Relaxed structures from a DFT study of a vacancy of La in LaAlO3 (R-3c)

They can include metastable forms and reference structures, such as a clean host or a free molecule. Learned potentials proposed many of the starting structures, and made any amorphous part.

A periodic cell (Al32La31O96, charge -3), relaxed in DD-r2SCAN (22.6% exact exchange):
159
Lattice="0 0 -13.0462 0 -12.3347 4.3487 -10.6821 6.1673 4.3487" pbc="T T T"
O -3.951 -2.422 -9.77
O -2.825 0.008 -9.787
O -6.592 2.183 -9.781
O -0.123 -4.69 -9.692
O -1.33 -2.174 -9.693
Al -5.339 -3.084 -8.697
Al -0.001 -3.084 -8.743
Al -10.678 6.123 -8.682
O -1.417 -8.599 -7.602
O -2.523 -6.168 -7.607
La 0 -6.157 -7.623
O -4.083 -3.981 -7.607
O -1.405 -3.731 -7.592
O -5.198 -1.543 -7.6
La -2.663 -1.548 -7.624
O -6.727 0.649 -7.62
O -1.412 0.642 -7.606
O -4.07 0.9 -7.604
O -7.808 3.084 -7.61
La -5.348 3.084 -7.61
Al -0.003 -9.259 -6.519
Al -2.671 -4.626 -6.532
Al -10.678 0.044 -6.537
Al -5.348 0.006 -6.519
Al -0.001 0.001 -6.532
Al -8.053 4.607 -6.537
La -8.094 1.583 -5.501
La -10.677 6.076 -5.501
O -1.255 -10.158 -5.435
O -3.926 -9.884 -5.436
O -5.499 -7.708 -5.435
La -2.668 -7.704 -5.435
O -0.15 -7.719 -5.423
O -3.939 -5.531 -5.447
O -6.602 -5.263 -5.435
O -1.266 -5.277 -5.436
La -10.681 -3.084 -5.435
O -8.154 -3.084 -5.435
La -5.347 -3.084 -5.435
O -2.826 -3.084 -5.435
La -0.001 -3.084 -5.435
O -6.602 -0.904 -5.436
O -1.266 -0.891 -5.434
O -9.279 -0.669 -5.423
O -3.939 -0.636 -5.424
O -5.499 1.541 -5.436
La -2.668 1.537 -5.435
O -9.229 3.781 -5.343
Al -2.659 -10.798 -4.353
Al -5.348 -6.173 -4.352
Al -5.353 3.075 -4.353
Al -0.001 -6.168 -4.339
Al -8.013 -1.539 -4.348
Al -2.671 -1.541 -4.339
O -2.51 -9.251 -3.261
O -4.07 -7.068 -3.266
O -9.344 -6.931 -3.26
O -6.727 -6.816 -3.251
O -1.412 -6.809 -3.264
La -8.03 -4.656 -3.261
O -10.553 -4.607 -3.273
O -5.198 -4.625 -3.271
O -6.747 -2.432 -3.26
O -1.405 -2.436 -3.278
O -9.42 -2.187 -3.252
O -4.083 -2.186 -3.264
O -7.866 -0.002 -3.259
La -5.344 -0.004 -3.261
O -2.523 0.001 -3.263
O -4.088 2.173 -3.26
O -6.752 2.442 -3.26
La -8.021 4.621 -3.275
La -2.663 -4.619 -3.247
La 0 -0.01 -3.247
O -9.421 2.192 -3.242
O -10.543 4.623 -3.243
Al -2.659 -7.704 -2.169
Al -5.339 -3.083 -2.174
Al -8.011 1.542 -2.183
Al -2.673 1.528 -2.169
Al -0.001 -3.084 -2.127
O -1.33 -3.993 -1.178
O -0.123 -1.477 -1.178
O -0.15 -10.783 -1.099
O -3.926 -8.618 -1.086
O -6.592 -8.35 -1.09
O -1.255 -8.344 -1.087
O -8.134 -6.16 -1.074
La -5.343 -6.166 -1.087
O -2.825 -6.175 -1.084
O -6.605 -3.978 -1.086
O -9.268 -3.724 -1.09
O -3.951 -3.745 -1.101
La -8.01 -1.546 -1.087
O -5.494 -1.545 -1.085
O -9.269 0.636 -1.086
O -3.928 0.633 -1.085
O -6.593 0.897 -1.1
O -8.15 3.084 -1.087
La -5.348 3.084 -1.087
La -2.594 -1.592 -1.021
Al -0.003 -9.242 -0.003
Al -8.014 -4.628 0.001
Al -2.635 -4.599 0.015
Al -5.333 -0.002 -0.003
Al -8.011 4.625 0.01
O -1.417 -9.903 1.08
O -5.199 -7.719 1.094
La -2.668 -7.704 1.088
O -1.439 -5.573 1.089
O -6.751 -5.521 1.099
O -9.42 -5.268 1.088
O -4.089 -5.293 1.075
La -10.678 -3.084 1.088
O -7.876 -3.084 1.088
La -5.307 -3.084 1.088
O -2.68 -3.084 1.088
O -9.42 -0.899 1.087
O -4.089 -0.875 1.1
O -6.751 -0.646 1.077
O -1.439 -0.594 1.087
O -10.543 1.544 1.069
La -8.021 1.546 1.101
La -2.668 1.536 1.088
O -5.199 1.552 1.081
O -6.752 3.725 1.086
O -9.421 3.975 1.068
Al -5.333 -6.165 2.178
Al -2.635 -1.568 2.16
Al -8.014 -1.539 2.175
La -2.594 -4.575 3.197
O -8.134 -0.007 3.249
O -9.229 2.387 3.17
O -1.265 -11.426 3.264
O -2.83 -9.251 3.262
O -6.593 -7.064 3.276
O -1.265 -7.076 3.26
O -9.269 -6.803 3.261
O -3.928 -6.801 3.261
La -8.01 -4.621 3.262
O -5.494 -4.622 3.26
O -9.268 -2.443 3.265
O -6.605 -2.189 3.261
La -5.343 -0.002 3.262
La -10.677 0.092 3.328
La -8.094 4.584 3.328
Al -2.673 -7.695 4.345
Al -8.053 1.56 4.364
O -4.088 -8.34 5.435
O -7.866 -6.165 5.435
La -5.344 -6.163 5.437
O -9.42 -3.98 5.428
O -6.747 -3.735 5.435
O -10.553 -1.56 5.448
La -8.03 -1.511 5.436
O -9.344 0.764 5.436
Al -5.353 -9.243 6.528
Al -8.013 -4.628 6.523
O -9.279 -5.499 7.599

A periodic cell (Al32La31O96, charge -3), relaxed in r2SCAN:
159
Lattice="0 0 -13.1111 0 -12.3986 4.3704 -10.7375 6.1993 4.3704" pbc="T T T"
O -3.964 -2.445 -9.818
O -2.852 0.008 -9.837
O -6.621 2.184 -9.828
La -8.136 4.609 -9.767
O -0.136 -4.714 -9.742
O -1.331 -2.175 -9.741
Al -0.001 -3.1 -8.787
Al -5.367 -3.1 -8.739
Al -10.733 6.154 -8.726
La 0 -6.189 -7.662
La -2.676 -1.556 -7.662
O -6.768 0.642 -7.659
O -1.431 -8.655 -7.641
O -2.523 -6.2 -7.645
O -4.11 -4.013 -7.645
O -1.418 -3.74 -7.631
O -5.212 -1.55 -7.637
O -1.425 0.634 -7.645
O -4.097 0.916 -7.642
O -7.841 3.099 -7.647
La -5.376 3.1 -7.648
O -9.398 5.421 -7.647
Al -0.003 -9.307 -6.552
Al -2.685 -4.65 -6.564
Al -10.733 0.045 -6.57
Al -5.375 0.006 -6.552
Al -0.001 0.001 -6.564
Al -8.095 4.631 -6.57
O -1.255 -10.223 -5.462
O -3.94 -9.923 -5.463
O -0.164 -7.759 -5.45
O -5.542 -7.748 -5.462
La -2.682 -7.743 -5.462
O -3.953 -5.571 -5.474
O -6.631 -5.279 -5.461
O -1.267 -5.293 -5.463
O -8.211 -3.099 -5.463
La -5.375 -3.1 -5.462
O -2.853 -3.099 -5.463
La -0.001 -3.1 -5.462
O -6.631 -0.92 -5.463
O -1.267 -0.906 -5.462
O -5.542 1.549 -5.464
La -2.682 1.544 -5.462
La -8.136 1.591 -5.528
La -10.732 6.108 -5.528
O -9.322 -0.66 -5.449
O -3.953 -0.627 -5.45
O -9.272 3.79 -5.37
Al -2.672 -10.854 -4.374
Al -5.375 -6.205 -4.373
Al -0.001 -6.2 -4.361
Al -8.055 -1.548 -4.369
Al -2.685 -1.549 -4.361
Al -5.381 3.091 -4.374
O -2.51 -9.299 -3.277
O -4.097 -7.116 -3.283
O -6.767 -6.842 -3.266
O -1.425 -6.834 -3.28
La -8.073 -4.682 -3.277
O -10.596 -4.631 -3.288
O -5.212 -4.65 -3.286
La -2.676 -4.643 -3.263
O -6.788 -2.457 -3.277
O -1.418 -2.46 -3.295
O -9.475 -2.188 -3.268
O -4.11 -2.187 -3.28
O -7.893 -0.003 -3.275
La -5.372 -0.005 -3.277
O -2.523 0 -3.279
La 0 -0.01 -3.263
O -9.476 2.192 -3.259
O -4.115 2.172 -3.277
O -6.793 2.465 -3.276
O -10.585 4.647 -3.259
La -8.063 4.645 -3.291
Al -2.672 -7.744 -2.18
Al -5.367 -3.1 -2.186
Al -8.053 1.55 -2.194
Al -2.687 1.536 -2.18
Al -0.001 -3.1 -2.138
O -1.331 -4.024 -1.183
O -0.136 -1.485 -1.184
O -0.164 -10.838 -1.106
O -3.94 -8.674 -1.091
O -6.621 -8.383 -1.096
O -1.255 -8.374 -1.091
O -8.19 -6.192 -1.079
La -5.37 -6.198 -1.092
O -2.852 -6.207 -1.089
O -6.633 -4.01 -1.091
O -3.964 -3.753 -1.106
O -9.31 -3.732 -1.094
La -8.051 -1.555 -1.092
O -5.535 -1.553 -1.091
O -9.311 0.629 -1.091
O -3.941 0.625 -1.09
O -6.62 0.913 -1.105
O -8.205 3.1 -1.093
La -5.376 3.1 -1.092
La -2.609 -1.6 -1.026
Al -0.003 -9.291 -0.003
Al -8.055 -4.652 0.001
Al -2.649 -4.623 0.015
Al -5.361 -0.002 -0.003
Al -8.053 4.649 0.01
O -1.431 -9.944 1.086
O -5.213 -7.76 1.1
La -2.682 -7.744 1.093
O -6.791 -5.562 1.103
O -1.45 -5.609 1.093
O -9.475 -5.284 1.094
O -4.115 -5.31 1.08
La -10.733 -3.1 1.093
O -7.902 -3.1 1.094
La -5.332 -3.1 1.093
O -2.682 -3.1 1.094
O -9.475 -0.916 1.091
O -4.115 -0.89 1.105
O -6.791 -0.639 1.082
O -1.45 -0.591 1.092
La -2.682 1.545 1.093
O -10.585 1.552 1.076
La -8.063 1.554 1.107
O -5.213 1.56 1.087
O -6.793 3.733 1.091
O -9.476 4.006 1.074
Al -5.361 -6.197 2.189
Al -2.649 -1.577 2.171
Al -8.055 -1.548 2.185
La -2.609 -4.599 3.213
O -9.272 2.41 3.187
O -1.265 -11.474 3.282
O -2.858 -9.298 3.278
O -6.62 -7.111 3.292
O -1.265 -7.123 3.275
O -9.311 -6.828 3.278
O -3.941 -6.823 3.277
La -8.051 -4.645 3.278
O -5.535 -4.646 3.276
O -9.31 -2.466 3.281
O -6.633 -2.188 3.278
O -8.19 -0.006 3.264
La -5.37 -0.001 3.278
La -10.732 0.091 3.344
Al -2.687 -7.735 4.366
Al -8.095 1.568 4.385
O -4.115 -8.373 5.463
O -7.893 -6.197 5.462
La -5.372 -6.194 5.464
O -9.475 -4.012 5.454
O -6.788 -3.743 5.463
O -10.596 -1.569 5.476
La -8.073 -1.517 5.463
O -9.398 0.777 5.463
Al -5.381 -9.29 6.561
Al -8.055 -4.652 6.555
O -9.322 -5.539 7.636
La -10.736 -3.1 7.649

A periodic cell (Al32La31O96, charge -1, net moment 2 μB), relaxed in HSEsol:
159
Lattice="0 0 -12.9794 0 -12.2856 4.3265 -10.6397 6.1428 4.3265" pbc="T T T"
O -1.22 -7.091 -9.71
O -0.117 -4.679 -9.652
O -3.912 -2.417 -9.691
O -1.306 -2.153 -9.662
La -0.043 -0.064 -9.735
O -2.802 0.01 -9.737
O -6.525 2.138 -9.709
Al -0.003 -3.072 -8.703
Al -2.662 1.534 -8.656
O -2.505 -6.16 -7.564
La -0.005 -6.125 -7.561
O -1.427 -3.715 -7.586
La -2.658 -1.552 -7.581
O -5.205 -1.541 -7.558
O -4.12 0.905 -7.609
O -7.788 3.073 -7.572
O -1.431 -8.619 -7.55
O -4.095 -3.982 -7.547
O -6.812 0.618 -7.522
O -1.449 0.63 -7.536
O -9.413 5.235 -7.548
Al -7.976 -4.624 -6.48
Al -2.658 -4.615 -6.498
Al -5.336 0.003 -6.48
Al -0.009 -0.001 -6.493
Al -7.97 4.561 -6.464
O -6.534 -5.23 -5.451
O -9.185 -0.629 -5.487
O -1.217 -10.129 -5.371
O -3.881 -9.836 -5.442
O -5.475 -7.688 -5.397
La -2.657 -7.674 -5.413
O -0.147 -7.68 -5.408
O -3.891 -5.527 -5.39
O -1.23 -5.241 -5.436
La -10.626 -3.072 -5.408
O -8.096 -3.072 -5.407
La -5.303 -3.071 -5.407
O -2.806 -3.072 -5.406
La -0.007 -3.071 -5.407
O -6.534 -0.914 -5.365
O -1.23 -0.903 -5.38
O -3.891 -0.617 -5.426
O -5.475 1.544 -5.416
La -2.657 1.531 -5.402
La -8.02 1.567 -5.411
O -9.186 -5.513 -5.33
O -9.16 3.742 -5.301
Al -5.336 -6.146 -4.335
Al -0.009 -6.142 -4.322
Al -7.976 -1.519 -4.335
Al -2.658 -1.527 -4.317
Al -5.324 3.068 -4.326
O -6.81 -6.759 -3.292
O -1.448 -6.772 -3.278
O -5.204 -4.6 -3.259
O -9.419 -2.169 -3.296
O -4.095 -2.159 -3.267
O -7.859 0.006 -3.255
O -2.505 0.019 -3.253
La -0.005 -0.017 -3.254
O -6.761 2.44 -3.283
La -5.306 -9.214 -3.244
O -2.532 -9.214 -3.245
La -0.007 -9.214 -3.244
O -4.119 -7.047 -3.206
O -10.456 -4.654 -3.219
La -7.946 -4.55 -3.239
La -2.658 -4.591 -3.234
O -6.752 -2.417 -3.203
O -1.427 -2.426 -3.227
La -5.318 -0.003 -3.237
O -9.415 2.18 -3.197
O -4.1 2.152 -3.22
O -10.512 4.607 -3.231
La -8.002 4.598 -3.236
Al -2.662 -7.677 -2.159
Al -10.637 -3.084 -2.157
Al -5.315 -3.064 -2.155
Al -7.982 1.537 -2.169
Al -2.663 1.534 -2.158
Al -0.003 -3.071 -2.112
O -1.306 -3.991 -1.154
O -0.115 -1.465 -1.16
O -0.147 -10.75 -1.079
O -6.526 -8.282 -1.107
O -1.217 -8.3 -1.118
O -2.801 -6.154 -1.076
O -8.164 -6.123 -1.144
La -5.299 -6.12 -1.072
La -0.042 -6.08 -1.08
O -6.556 -3.981 -1.061
O -9.197 -3.664 -1.108
O -3.912 -3.727 -1.125
La -7.976 -1.526 -1.066
O -5.471 -1.545 -1.057
O -3.877 0.606 -1.057
O -6.542 0.896 -1.125
O -8.102 3.071 -1.08
La -5.326 3.071 -1.081
O -3.881 -8.594 -1.047
La -2.599 -1.598 -1.021
O -9.205 0.626 -1.05
Al -7.995 -4.603 -0.012
Al -2.624 -4.581 0.016
Al -5.315 0.001 0.001
Al -0.048 -0.01 -0.025
Al -7.982 4.606 0.007
O -4.107 -5.267 1.032
O -9.425 -5.236 1.043
O -1.46 -0.585 1.047
O -9.414 3.964 1.036
O -1.431 -9.808 1.062
O -5.184 -7.696 1.1
La -2.685 -7.673 1.081
O -1.459 -5.557 1.118
O -6.77 -5.536 1.087
O -7.844 -3.071 1.081
La -5.292 -3.071 1.082
O -2.69 -3.071 1.082
O -9.425 -0.906 1.122
O -4.107 -0.875 1.134
O -6.771 -0.605 1.078
O -10.512 1.537 1.068
La -8.001 1.545 1.074
La -2.685 1.531 1.084
O -5.184 1.554 1.062
O -6.76 3.704 1.121
Al -2.624 -1.562 2.148
Al -5.315 -6.144 2.163
Al -0.048 -6.133 2.19
Al -7.995 -1.539 2.176
Al -5.324 3.075 2.164
O -9.161 2.399 3.139
O -1.22 -11.34 3.22
O -2.833 -9.215 3.246
O -9.205 -6.77 3.214
O -3.877 -6.75 3.22
La -7.976 -4.617 3.23
O -5.471 -4.599 3.223
La -2.599 -4.545 3.185
O -6.556 -2.163 3.225
La -5.299 -0.023 3.236
La -8.02 4.576 3.25
O -6.542 -7.039 3.289
O -9.197 -2.48 3.271
O -8.164 -0.021 3.309
Al -2.663 -7.677 4.323
Al -10.637 -3.058 4.321
Al -5.316 -3.079 4.319
Al -7.969 1.583 4.301
O -4.1 -8.293 5.385
O -7.859 -6.148 5.418
La -5.318 -6.139 5.402
O -6.751 -3.725 5.368
La -7.946 -1.593 5.403
O -10.456 -1.488 5.382
O -9.413 0.91 5.388
O -9.418 -3.972 5.46

A periodic cell (Al32La31O96, charge -2, net moment 1 μB), relaxed in HSEsol:
159
Lattice="0 0 -12.9794 0 -12.2856 4.3265 -10.6397 6.1428 4.3265" pbc="T T T"
La -2.578 -4.554 -9.798
O -2.792 0.047 -9.792
O -1.236 -7.018 -9.683
O -0.104 -4.649 -9.678
O -3.908 -2.379 -9.664
La -0.032 -0.057 -9.736
O -6.543 2.213 -9.675
O -1.303 -2.126 -9.644
Al -0.002 -3.074 -8.7
Al -2.655 1.531 -8.655
O -1.419 -8.644 -7.583
La -0.002 -6.13 -7.587
O -4.093 -4.017 -7.571
O -1.43 -3.752 -7.611
La -2.66 -1.553 -7.584
O -6.721 0.605 -7.585
O -1.426 0.598 -7.573
O -4.079 0.856 -7.622
La -5.318 3.048 -7.574
O -9.41 5.206 -7.568
O -2.52 -6.202 -7.499
O -5.196 -1.583 -7.5
O -7.788 3.036 -7.511
Al -7.976 -4.618 -6.482
Al -2.659 -4.613 -6.495
Al -10.637 0.046 -6.503
Al -5.327 0.005 -6.485
Al -0.001 -0.001 -6.496
Al -7.963 4.562 -6.462
O -5.458 -7.638 -5.464
O -0.14 -7.643 -5.461
O -8.098 -3.04 -5.457
O -2.797 -3.029 -5.465
La -8.062 1.556 -5.465
O -5.463 1.583 -5.472
O -3.89 -9.809 -5.409
La -2.655 -7.669 -5.408
O -3.889 -5.479 -5.353
O -6.532 -5.191 -5.423
O -1.232 -5.206 -5.409
La -5.311 -3.063 -5.418
La -0.002 -3.073 -5.407
La -10.632 -3.036 -5.416
O -6.554 -0.859 -5.352
O -1.236 -0.847 -5.352
O -9.222 -0.637 -5.397
O -3.903 -0.59 -5.39
La -2.659 1.534 -5.406
O -1.225 -10.082 -5.35
O -9.179 -5.49 -5.293
O -9.167 3.786 -5.282
Al -5.334 -6.145 -4.334
Al -0.007 -6.144 -4.32
Al -7.98 -1.527 -4.329
Al -2.661 -1.534 -4.317
Al -5.327 3.064 -4.327
O -6.813 -6.803 -3.327
O -1.454 -6.817 -3.318
O -1.416 -2.461 -3.264
O -9.402 -2.231 -3.295
O -4.089 -2.22 -3.304
La -0.009 -0.019 -3.256
O -6.76 2.398 -3.313
O -2.528 -9.255 -3.188
La -0.002 -9.211 -3.239
O -4.118 -7.086 -3.23
O -10.466 -4.694 -3.162
La -7.951 -4.556 -3.245
O -5.213 -4.649 -3.195
La -2.648 -4.601 -3.228
O -6.736 -2.45 -3.243
O -7.86 -0.043 -3.186
La -5.326 -0.009 -3.244
O -2.526 -0.046 -3.178
O -4.103 2.112 -3.243
O -9.406 2.151 -3.221
O -10.517 4.563 -3.175
La -7.993 4.59 -3.232
Al -2.655 -7.676 -2.156
Al -10.635 -3.085 -2.155
Al -5.313 -3.067 -2.16
Al -7.979 1.536 -2.172
Al -2.664 1.527 -2.161
Al -0.002 -3.074 -2.115
O -8.145 -6.087 -1.195
O -0.115 -1.439 -1.203
O -0.125 -10.703 -1.147
O -1.214 -8.261 -1.092
O -6.525 -8.246 -1.08
La -5.294 -6.118 -1.073
O -2.8 -6.115 -1.131
O -1.314 -3.95 -1.137
O -3.92 -3.698 -1.094
O -9.208 -3.645 -1.068
La -7.978 -1.523 -1.071
O -5.447 -1.499 -1.135
O -6.539 0.932 -1.102
O -8.095 3.112 -1.135
La -5.322 3.073 -1.083
O -3.876 -8.555 -1.014
O -6.564 -3.926 -1.031
La -2.602 -1.596 -1.024
O -9.204 0.669 -1.021
O -3.877 0.667 -1.015
Al -0.005 -9.207 0
Al -7.993 -4.608 -0.007
Al -2.623 -4.581 0.015
Al -5.313 -0.003 -0.003
Al -0.048 -0.008 -0.026
Al -7.981 4.606 0.007
O -1.449 -9.895 1.005
O -9.414 -5.292 1.013
O -4.098 -5.31 1.01
O -6.756 -0.682 1.01
O -1.46 -0.617 1.02
O -9.411 3.925 1.012
La -2.66 -7.677 1.082
O -6.757 -5.565 1.058
O -1.449 -5.578 1.083
La -5.291 -3.071 1.086
O -2.693 -3.105 1.128
O -9.415 -0.945 1.085
O -4.099 -0.91 1.1
O -10.517 1.495 1.121
La -7.996 1.528 1.095
O -5.202 1.504 1.132
La -2.683 1.526 1.086
O -6.751 3.673 1.087
O -5.188 -7.737 1.158
O -7.861 -3.123 1.152
Al -2.627 -1.561 2.15
Al -5.312 -6.143 2.164
Al -7.984 -1.538 2.168
Al -5.327 3.075 2.166
O -1.219 -11.31 3.242
O -2.811 -9.17 3.18
O -9.21 -6.737 3.244
La -7.975 -4.598 3.245
O -5.467 -4.561 3.17
O -6.551 -2.132 3.244
O -8.085 0.033 3.176
La -5.322 -0.002 3.245
O -9.169 2.416 3.153
La -8.013 4.553 3.248
O -6.547 -6.996 3.312
O -3.887 -6.719 3.254
O -9.196 -2.408 3.322
La -10.635 0.098 3.31
Al -2.661 -7.672 4.32
Al -5.321 -3.075 4.322
Al -8.02 1.553 4.341
O -6.756 -3.76 5.338
O -4.093 -8.351 5.351
La -5.317 -6.143 5.403
O -9.424 -4.025 5.434
La -7.995 -1.51 5.405
O -9.325 0.724 5.361
O -7.858 -6.19 5.477
O -10.532 -1.595 5.48

A periodic cell (Al32La31O96, charge -3), relaxed in HSEsol:
159
Lattice="0 0 -12.9794 0 -12.2856 4.3265 -10.6397 6.1428 4.3265" pbc="T T T"
O -3.924 -2.43 -9.718
O -2.836 0.008 -9.738
O -6.554 2.155 -9.729
La -8.061 4.568 -9.67
O -0.141 -4.674 -9.639
O -1.317 -2.147 -9.64
Al -5.319 -3.071 -8.651
Al -0.001 -3.071 -8.696
Al -10.636 6.101 -8.639
O -1.424 -8.583 -7.562
O -2.491 -6.143 -7.569
La 0 -6.133 -7.584
O -4.078 -3.983 -7.567
O -1.409 -3.698 -7.553
O -5.156 -1.536 -7.561
La -2.653 -1.542 -7.584
O -6.709 0.629 -7.583
O -1.418 0.621 -7.567
O -4.064 0.916 -7.565
O -7.762 3.072 -7.571
La -5.326 3.072 -7.571
O -9.313 5.372 -7.569
Al -0.003 -9.222 -6.486
Al -2.661 -4.608 -6.498
Al -10.636 0.042 -6.502
Al -5.326 0.006 -6.486
Al -0.001 0.001 -6.498
Al -8.019 4.59 -6.502
La -8.061 1.575 -5.472
La -10.634 6.053 -5.472
O -1.237 -10.14 -5.407
O -3.899 -9.825 -5.409
O -5.502 -7.678 -5.406
La -2.657 -7.672 -5.407
O -0.171 -7.69 -5.393
O -3.913 -5.529 -5.42
O -6.566 -5.223 -5.407
O -1.25 -5.238 -5.409
La -10.638 -3.071 -5.408
O -8.144 -3.072 -5.407
La -5.326 -3.071 -5.408
O -2.836 -3.072 -5.407
La -0.001 -3.071 -5.408
O -6.566 -0.92 -5.408
O -1.25 -0.905 -5.406
O -9.233 -0.649 -5.395
O -3.913 -0.614 -5.396
O -5.502 1.534 -5.408
La -2.657 1.529 -5.408
O -9.18 3.75 -5.312
Al -2.648 -10.755 -4.331
Al -5.326 -6.149 -4.329
Al -0.001 -6.143 -4.317
Al -7.982 -1.534 -4.325
Al -2.661 -1.535 -4.317
Al -5.332 3.063 -4.331
O -10.492 -4.587 -3.258
O -5.156 -4.606 -3.255
O -1.409 -2.444 -3.262
La -7.99 4.603 -3.258
O -2.479 -9.214 -3.245
O -4.064 -7.058 -3.25
O -6.709 -6.771 -3.232
O -1.418 -6.763 -3.248
La -8 -4.641 -3.244
La -2.653 -4.601 -3.231
O -6.731 -2.441 -3.243
O -9.394 -2.16 -3.235
O -4.078 -2.159 -3.247
O -7.813 -0.002 -3.243
La -5.324 -0.005 -3.244
O -2.491 0.001 -3.247
La 0 -0.01 -3.231
O -4.083 2.145 -3.243
O -9.395 2.166 -3.224
O -6.737 2.452 -3.243
O -10.48 4.604 -3.225
Al -2.648 -7.673 -2.158
Al -5.319 -3.072 -2.164
Al -7.98 1.536 -2.172
Al -2.662 1.522 -2.158
Al -0.001 -3.071 -2.119
O -1.317 -3.996 -1.175
O -0.141 -1.469 -1.176
O -0.171 -10.739 -1.095
O -3.899 -8.604 -1.08
O -6.554 -8.298 -1.087
O -1.237 -8.289 -1.082
O -2.836 -6.151 -1.076
O -8.121 -6.137 -1.066
La -5.322 -6.141 -1.081
O -6.567 -3.982 -1.08
O -9.219 -3.692 -1.085
O -3.924 -3.714 -1.097
La -7.977 -1.541 -1.081
O -5.493 -1.54 -1.079
O -9.221 0.614 -1.08
O -3.899 0.609 -1.079
O -6.554 0.911 -1.096
O -8.138 3.071 -1.081
La -5.328 3.071 -1.081
La -2.586 -1.586 -1.017
Al -0.003 -9.206 -0.003
Al -7.981 -4.609 0.002
Al -2.626 -4.582 0.014
Al -5.312 -0.002 -0.003
Al -7.98 4.607 0.009
O -1.424 -9.845 1.074
O -5.157 -7.689 1.089
La -2.658 -7.674 1.082
O -1.441 -5.565 1.084
O -6.735 -5.518 1.095
O -4.083 -5.255 1.068
O -9.394 -5.228 1.082
La -10.635 -3.071 1.082
O -7.822 -3.071 1.082
La -5.282 -3.071 1.082
O -2.658 -3.071 1.082
O -9.394 -0.914 1.082
O -4.083 -0.887 1.097
O -6.735 -0.625 1.07
O -1.441 -0.578 1.081
O -10.48 1.539 1.063
La -7.99 1.54 1.095
O -5.157 1.547 1.075
La -2.658 1.531 1.082
O -6.737 3.692 1.081
O -9.395 3.977 1.062
Al -5.312 -6.141 2.167
Al -2.626 -1.561 2.151
Al -7.981 -1.534 2.163
O -9.181 2.392 3.149
O -1.249 -11.362 3.248
O -2.841 -9.214 3.246
O -1.249 -7.067 3.242
O -9.221 -6.758 3.244
O -3.899 -6.752 3.243
La -7.977 -4.602 3.245
O -5.493 -4.604 3.244
La -2.586 -4.556 3.181
O -9.219 -2.452 3.249
O -6.567 -2.162 3.244
O -8.121 -0.007 3.231
La -5.322 -0.002 3.245
O -6.554 -7.054 3.26
La -10.634 0.09 3.31
Al -2.662 -7.665 4.322
Al -8.019 1.553 4.34
O -4.083 -8.288 5.407
O -7.813 -6.14 5.407
La -5.324 -6.138 5.409
O -9.394 -3.982 5.4
O -6.731 -3.701 5.407
O -10.492 -1.555 5.422
La -8 -1.502 5.409
O -9.313 0.771 5.408
Al -5.332 -9.206 6.495
Al -7.982 -4.608 6.489
O -9.233 -5.494 7.559
